Relaxed crystal structures

Ag2GaBO4 (I-4), relaxed in r2SCAN:
{"group": "I-4", "cell": {"a": 4.894, "c": 7.507}, "sites": [["Ag", "2a", 0, 0, 0], ["Ag", "2c", 0, 0.5, 0.25], ["Ga", "2b", 0, 0, 0.5], ["B", "2d", 0, 0.5, 0.75], ["O", "8g", 0.1277, 0.2842, 0.6385]]}

Rb2Ga2Sb2O7 (P-3m1), relaxed in r2SCAN:
{"group": "P-3m1", "cell": {"a": 5.776, "c": 8.576}, "sites": [["Rb", "2d", "1/3", "2/3", 0.4073], ["Ga", "2c", 0, 0, 0.2081], ["Sb", "2d", "1/3", "2/3", 0.8403], ["O", "1a", 0, 0, 0], ["O", "6i", 0.1718, 0.8282, 0.7121]]}
